Relaxed structures: R-3 CaMgC2O6(10-14) on F-43m InSb(111)A

2 cells of CaMgC2O6(10-14) on 4 of InSb(111)A, with [3-2-1-1] along [10-1]; the film is strained by +4.6% and −3.8% in the plane and +0.1% along its normal. The learned potential PET-MAD placed the film on the substrate, for up to three pairs of terminations. DFT then relaxed up to 6 Å on each side of the interface, with the rest of the substrate held and the rest of the film rigid, and the same atoms of each slab alone.

The interface (28 C, 14 Ca, 24 In, 14 Mg, 84 O and 24 Sb atoms), relaxed in r2SCAN+rVV10:
188
Lattice="9.2313 0 0 -4.6157 7.9946 0 0 0 56" pbc="T T F"
In 9.188 0.015 6.676
Sb -2.288 3.994 9.209
Sb 2.289 3.996 9.214
Sb 0.003 7.962 9.21
Sb 4.62 7.984 9.613
In 2.422 1.385 10.271
In 6.815 1.385 10.27
In 4.617 5.19 10.269
In -0.002 5.319 10.257
Sb 2.308 1.332 13.124
Sb 6.923 1.332 13.124
Sb 0 5.33 13.124
Sb 4.616 5.33 13.124
In 0 2.665 14.066
In 4.616 2.665 14.066
In -2.308 6.662 14.066
In 2.308 6.662 14.066
Sb 0 2.665 16.893
Sb 4.616 2.665 16.893
Sb -2.308 6.662 16.893
Sb 2.308 6.662 16.893
In 0 0 17.835
In 4.616 0 17.835
In -2.308 3.997 17.835
In 2.308 3.997 17.835
Sb 0 0 20.661
Sb 4.616 0 20.661
Sb -2.308 3.997 20.661
Sb 2.308 3.997 20.661
In 2.308 1.332 21.604
In 6.923 1.332 21.604
In 0 5.33 21.604
In 4.616 5.33 21.604
Sb 6.972 1.268 24.42
Sb 2.262 1.415 24.415
Sb 4.659 5.271 24.418
Sb 0.009 5.396 24.456
In 4.663 2.585 25.344
In -2.337 6.747 25.326
In -0.056 2.736 25.417
In 2.394 6.606 25.448
Sb -2.661 6.996 28.148
Sb -0.147 2.357 28.243
Sb 4.674 2.483 28.195
Sb 2.752 6.645 28.287
In -2.311 4.228 28.39
In 2.201 3.882 28.465
In 0.106 7.554 28.469
O 0.01 7.631 30.846
O 2.403 3.698 30.862
O 6.525 4.555 30.89
O -0.378 0.826 31.192
O 2.795 1.569 31.426
O 6.809 1.585 31.436
O 0.485 5.525 31.434
O 4.633 5.587 31.436
Ca -3.144 7.507 31.421
C 7.659 0.618 31.548
Ca -0.797 3.355 31.498
C 5.376 4.533 31.455
Mg 4.823 1.518 31.608
C 2.144 2.663 31.586
Mg 2.57 5.564 31.622
C -0.226 6.581 31.565
O 4.967 3.491 32.098
O 2.668 7.503 32.105
O -1.21 6.6 32.39
O 1.207 2.718 32.458
O 4.892 0.934 33.57
O 2.607 4.991 33.598
O -1.425 3.976 33.694
O -3.692 7.978 33.709
C 3.846 0.914 34.325
O -1.027 1.878 34.264
Mg 1.067 1.934 34.346
C 1.539 4.934 34.324
O -3.342 5.872 34.311
Mg -1.267 5.924 34.332
O 3.137 1.976 34.427
C 7.514 2.954 34.413
Ca 4.543 3.899 34.377
O 0.799 5.975 34.398
C -4.01 6.965 34.43
Ca 2.23 7.878 34.382
O 1.249 3.888 35.002
O -1.079 7.867 35.002
O 6.521 2.971 35.23
O 4.22 7.012 35.239
O 1.058 1.371 36.33
O -1.25 5.369 36.33
O 6.124 0.429 36.543
O 3.816 4.426 36.543
C 0.066 1.306 37.144
C -2.242 5.304 37.144
Ca 3.008 0.349 37.222
O 4.417 2.398 37.178
Mg 6.467 2.353 37.225
Ca 0.7 4.347 37.222
O 2.109 6.395 37.178
Mg 4.159 6.35 37.225
O -0.717 2.301 37.266
C 3.637 3.4 37.294
O -3.025 6.298 37.266
C 1.33 7.397 37.294
O -0.104 0.281 37.898
O -2.412 4.278 37.898
O 2.65 3.334 38.12
O 0.343 7.332 38.12
O 6.405 1.794 39.196
O 4.097 5.791 39.196
O 2.24 0.851 39.409
O -0.068 4.848 39.409
C 5.412 1.729 40.01
O 0.533 2.82 40.044
C 3.105 5.726 40.01
O -1.775 6.817 40.044
Ca 8.355 0.771 40.088
O 4.63 2.723 40.132
Mg 2.583 2.775 40.09
Ca 6.047 4.769 40.088
O 2.322 6.721 40.132
Mg 0.275 6.773 40.09
C -0.247 3.822 40.159
C -2.555 7.819 40.159
O 5.243 0.703 40.764
O 2.936 4.701 40.764
O -1.234 3.756 40.985
O -3.542 7.754 40.985
O 2.521 2.216 42.061
O 0.213 6.213 42.061
O 7.587 1.274 42.275
O 5.279 5.271 42.275
C 1.528 2.151 42.876
O 5.88 3.242 42.91
C -0.779 6.148 42.876
O 3.572 7.239 42.91
C 7.408 0.247 43.025
Ca 4.471 1.194 42.953
O 0.746 3.146 42.998
Mg -1.301 3.198 42.956
C 5.1 4.244 43.025
Ca 2.163 5.191 42.953
O -1.562 7.143 42.998
Mg -3.609 7.195 42.956
O 1.359 1.126 43.629
O -0.949 5.123 43.629
O 6.421 0.181 43.851
O 4.113 4.179 43.851
O -1.351 2.55 44.929
O -3.659 6.547 44.929
O 3.965 1.657 45.188
O 1.657 5.654 45.188
C 6.891 2.576 45.745
C 4.583 6.573 45.745
C 3.645 0.613 45.85
Ca 0.621 1.652 45.826
O 2.055 3.556 45.77
Mg 4.121 3.599 45.846
C 1.337 4.61 45.85
Ca -1.686 5.649 45.826
O -0.253 7.553 45.77
Mg 1.813 7.596 45.846
O 6.209 3.651 45.891
O 3.901 7.649 45.891
O 6.605 1.552 46.462
O 4.298 5.549 46.462
O 2.571 0.576 46.564
O 0.263 4.573 46.564
O 4.043 2.952 47.794
O 1.735 6.95 47.794
O 0.142 2.054 48.115
O -2.166 6.051 48.115
Mg 2.616 0.066 48.529
Mg 0.308 4.064 48.529
C 3.032 2.947 48.612
C 0.724 6.944 48.612
O 4.659 0.043 48.743
Ca 6.016 2.065 48.651
O 2.351 4.041 48.743
Ca 3.708 6.062 48.651
C -0.212 0.987 48.768
O -1.715 3.969 48.772
C -2.52 4.985 48.768
O -4.023 7.966 48.772
O 7.895 0.884 49.338
O 2.745 1.92 49.285
O 5.587 4.881 49.338
O 0.437 5.918 49.285

The strained slab of R-3 CaMgC2O6(10-14) alone (28 C, 14 Ca, 14 Mg and 84 O atoms), relaxed in r2SCAN+rVV10:
140
Lattice="9.2313 0 0 -4.6157 7.9946 0 0 0 32" pbc="T T F"
O -0.38 0.7 6.775
O 2.468 3.635 6.799
O -2.688 4.698 6.774
O 0.159 7.635 6.8
C 7.721 0.578 7.336
O 6.907 1.587 7.334
C 5.413 4.576 7.336
O 4.6 5.585 7.333
O 2.841 1.512 7.352
Ca -0.818 3.476 7.437
O 0.533 5.509 7.355
Ca -3.125 7.474 7.437
C 2.168 2.613 7.477
C -0.138 6.611 7.477
Mg 4.883 1.496 7.562
Mg 2.576 5.491 7.562
O 5.065 3.502 7.979
O 2.756 7.497 7.979
O 1.16 2.623 8.3
O -1.146 6.621 8.3
O 4.939 0.985 9.529
O 2.63 4.983 9.53
O 0.901 0.007 9.619
O -1.407 4.003 9.619
C 3.865 0.949 10.244
O -1.01 1.902 10.197
Mg 1.079 1.96 10.239
C 1.557 4.945 10.245
O -3.319 5.902 10.196
Mg -1.23 5.955 10.239
O 3.146 2.002 10.329
C -1.694 2.98 10.339
Ca 4.581 3.904 10.264
O 0.836 6.001 10.329
C -4.003 6.977 10.34
Ca 2.273 7.901 10.264
O 1.234 3.9 10.904
O -1.074 7.895 10.904
O 6.547 3.007 11.154
O 4.238 7.005 11.155
O 1.077 1.378 12.236
O -1.23 5.376 12.236
O 6.144 0.436 12.449
O 3.836 4.434 12.449
Ca 3.028 0.356 13.128
C 0.085 1.313 13.05
O 4.437 2.405 13.084
Mg 6.487 2.36 13.131
Ca 0.72 4.354 13.128
C -2.223 5.311 13.05
O 2.129 6.402 13.084
Mg 4.179 6.358 13.131
O -0.697 2.308 13.172
C 3.657 3.407 13.2
O -3.005 6.306 13.172
C 1.349 7.404 13.2
O -0.084 0.288 13.804
O -2.392 4.286 13.804
O 2.67 3.341 14.025
O 0.362 7.339 14.025
O 6.424 1.801 15.102
O 4.117 5.798 15.102
O 2.26 0.858 15.315
O -0.048 4.856 15.315
C 5.432 1.736 15.916
C 3.124 5.733 15.916
Ca 8.375 0.779 15.994
O 4.65 2.731 16.038
O 0.553 2.827 15.95
Mg 2.603 2.783 15.996
Ca 6.067 4.776 15.994
O 2.342 6.728 16.038
O -1.755 6.824 15.95
Mg 0.295 6.78 15.996
C -0.227 3.829 16.066
C -2.535 7.827 16.066
O 5.263 0.71 16.67
O 2.955 4.708 16.67
O -1.214 3.764 16.891
O -3.522 7.761 16.891
O 2.54 2.223 17.967
O 0.232 6.22 17.967
O 7.607 1.281 18.181
O 5.299 5.278 18.181
C 1.548 2.158 18.782
O 5.9 3.249 18.816
C -0.76 6.155 18.782
O 3.592 7.247 18.816
C 7.428 0.254 18.931
Ca 4.49 1.201 18.859
Mg -1.282 3.205 18.862
O 0.766 3.153 18.904
C 5.12 4.251 18.931
Ca 2.183 5.198 18.859
Mg -3.589 7.202 18.862
O -1.542 7.15 18.904
O 1.379 1.133 19.535
O -0.929 5.13 19.535
O 6.441 0.189 19.757
O 4.133 4.186 19.757
O -1.331 2.557 20.835
O -3.639 6.555 20.835
O 3.985 1.664 21.094
O 1.677 5.661 21.094
Ca 0.641 1.659 21.732
C 6.911 2.583 21.651
O 2.074 3.563 21.675
Ca -1.667 5.656 21.732
C 4.603 6.58 21.651
O -0.234 7.56 21.675
C 3.664 0.62 21.756
Mg 4.141 3.606 21.752
O 6.229 3.658 21.797
C 1.357 4.617 21.756
Mg 1.833 7.604 21.752
O 3.921 7.656 21.797
O 6.625 1.559 22.368
O 4.317 5.557 22.368
O 2.591 0.583 22.47
O 0.283 4.58 22.47
O 4.062 2.96 23.7
O 1.754 6.957 23.7
O 0.161 2.061 24.021
O -2.146 6.058 24.021
Mg 2.635 0.074 24.435
Mg 0.328 4.071 24.435
C 3.051 2.954 24.518
C 0.744 6.951 24.518
O 4.679 0.051 24.649
Ca 6.036 2.072 24.557
O 2.371 4.048 24.649
Ca 3.728 6.069 24.557
C -0.192 0.995 24.674
O -1.696 3.976 24.678
C -2.5 4.992 24.674
O -4.004 7.973 24.678
O 7.914 0.891 25.244
O 2.764 1.928 25.192
O 5.607 4.889 25.244
O 0.456 5.925 25.192

The interface (28 C, 14 Ca, 24 In, 14 Mg, 84 O and 24 Sb atoms), relaxed in r2SCAN+rVV10:
188
Lattice="9.2313 0 0 -4.6157 7.9946 0 0 0 56" pbc="T T F"
Sb 4.703 0.044 6.894
Sb 9.156 0.042 6.898
Sb 6.927 3.902 6.896
In 2.316 0.722 8.186
In 6.93 1.331 8.192
In -0.515 5.628 8.181
In 5.147 5.63 8.188
Sb 2.31 1.347 10.942
Sb 0.013 5.321 10.942
Sb 4.603 5.32 10.943
Sb 6.924 1.331 11.006
In 0 2.665 11.9
In 4.616 2.665 11.9
In -2.308 6.662 11.9
In 2.308 6.662 11.9
Sb 0 2.665 14.727
Sb 4.616 2.665 14.727
Sb -2.308 6.662 14.727
Sb 2.308 6.662 14.727
In 0 0 15.669
In 4.616 0 15.669
In -2.308 3.997 15.669
In 2.308 3.997 15.669
Sb 0 0 18.495
Sb 4.616 0 18.495
Sb -2.308 3.997 18.495
Sb 2.308 3.997 18.495
In 2.308 1.332 19.437
In 6.923 1.332 19.437
In 0 5.33 19.437
In 4.616 5.33 19.437
Sb 2.308 1.332 22.264
Sb 6.923 1.332 22.264
Sb 0 5.33 22.264
Sb 4.616 5.33 22.264
In 2.313 6.691 23.076
In 0.015 2.662 23.225
In 4.59 2.667 23.265
In -2.307 6.661 23.306
Sb 2.394 5.711 25.721
Sb 0.221 2.441 26.045
Sb 4.396 2.463 26.125
Sb -2.268 6.46 26.199
In 6.937 3.618 26.299
In 0.361 7.688 26.514
In 4.358 7.719 26.544
In 2.228 3.734 28.156
Sb 2.355 7.01 28.456
O 0.915 0.996 30.67
O 3.811 3.943 30.717
O -1.384 4.991 30.657
O 1.455 7.893 30.785
C -0.22 0.867 31.212
O 4.155 1.802 31.211
O -1.052 1.863 31.173
C -2.501 4.865 31.237
Ca 0.474 3.721 31.285
O -3.31 5.879 31.252
Ca -1.836 7.773 31.294
C 3.491 2.906 31.368
O 1.816 5.786 31.412
Mg 6.183 1.802 31.465
Mg 3.892 5.798 31.458
C 1.134 6.874 31.484
O 6.387 3.793 31.887
O 4.052 7.793 31.869
O 2.475 2.903 32.173
O 0.101 6.921 32.253
O 6.237 1.269 33.422
O 3.927 5.29 33.438
O 2.2 0.28 33.501
O -0.113 4.285 33.494
C 5.161 1.229 34.137
O 0.283 2.182 34.062
Mg 2.372 2.238 34.125
C 2.848 5.239 34.149
O -2.028 6.181 34.118
Ca 8.185 0.185 34.164
O 4.44 2.283 34.203
C -0.402 3.261 34.212
Ca 5.876 4.193 34.164
Mg 0.051 6.227 34.163
C -2.711 7.262 34.237
O 2.123 6.289 34.258
O 4.837 0.19 34.809
O 2.531 4.178 34.79
O -1.385 3.283 35.042
O -3.699 7.309 35.058
O 2.374 1.663 36.133
O 0.066 5.66 36.133
O 7.441 0.721 36.346
O 5.133 4.718 36.346
C 1.382 1.598 36.948
C -0.926 5.595 36.948
Ca 4.324 0.641 37.025
Mg -1.448 2.645 37.028
O 5.734 2.689 36.981
Ca 2.017 4.638 37.025
Mg -3.755 6.642 37.028
O 3.426 6.687 36.981
O 0.6 2.593 37.07
C 4.954 3.692 37.097
O -1.708 6.59 37.07
C 2.646 7.689 37.097
O 1.213 0.573 37.701
O -1.095 4.57 37.701
O 3.967 3.626 37.923
O 1.659 7.623 37.923
O 7.721 2.085 38.999
O 5.413 6.083 38.999
O 3.556 1.143 39.212
O 1.249 5.14 39.212
C 6.729 2.02 39.813
O 1.849 3.112 39.847
C 4.421 6.018 39.813
O -0.458 7.109 39.847
Ca 0.44 1.063 39.891
O 5.947 3.015 39.935
Mg 3.9 3.067 39.894
Ca -1.868 5.061 39.891
O 3.639 7.013 39.935
Mg 1.592 7.064 39.894
C 3.377 0.117 39.963
C 1.07 4.114 39.963
O 6.56 0.995 40.567
O 4.252 4.992 40.567
O 2.391 0.051 40.789
O 0.083 4.048 40.789
O 3.837 2.508 41.865
O 1.529 6.505 41.865
O -0.328 1.565 42.078
O -2.636 5.563 42.078
C 2.845 2.443 42.679
O -2.035 3.534 42.713
C 0.537 6.44 42.679
O -4.343 7.531 42.713
C 8.725 0.539 42.828
Ca 5.787 1.486 42.757
O 2.063 3.437 42.801
Mg 0.015 3.49 42.76
C 6.417 4.536 42.828
Ca 3.479 5.483 42.757
O -0.245 7.435 42.801
Mg -2.293 7.487 42.76
O 2.676 1.417 43.433
O 0.368 5.415 43.433
O 7.737 0.473 43.654
O 5.43 4.471 43.654
O -0.035 2.842 44.732
O -2.343 6.839 44.732
O 5.281 1.948 44.992
O 2.974 5.946 44.992
C -1.024 2.868 45.548
C -3.332 6.865 45.548
Ca 1.938 1.944 45.629
O 3.371 3.848 45.573
Mg 5.438 3.891 45.649
Ca -0.37 5.941 45.629
O 1.063 7.845 45.573
Mg 3.13 7.888 45.649
C 4.961 0.904 45.653
O -1.706 3.943 45.694
C 2.653 4.902 45.653
O -4.014 7.94 45.694
O 7.922 1.844 46.265
O 5.614 5.841 46.265
O 3.888 0.867 46.367
O 1.58 4.865 46.367
O 5.359 3.244 47.597
O 3.051 7.242 47.597
O 1.458 2.346 47.919
O -0.85 6.343 47.919
Mg 3.932 0.358 48.332
Mg 1.624 4.356 48.332
C 4.348 3.239 48.416
C 2.04 7.236 48.416
O 5.976 0.335 48.546
Ca 7.333 2.357 48.455
O 3.668 4.332 48.546
Ca 5.025 6.354 48.455
O 1.909 0.263 48.576
C 1.105 1.279 48.572
O -0.399 4.26 48.576
C -1.203 5.276 48.572
O -0.02 1.176 49.141
O 4.061 2.212 49.089
O -2.328 5.173 49.141
O 1.753 6.21 49.089
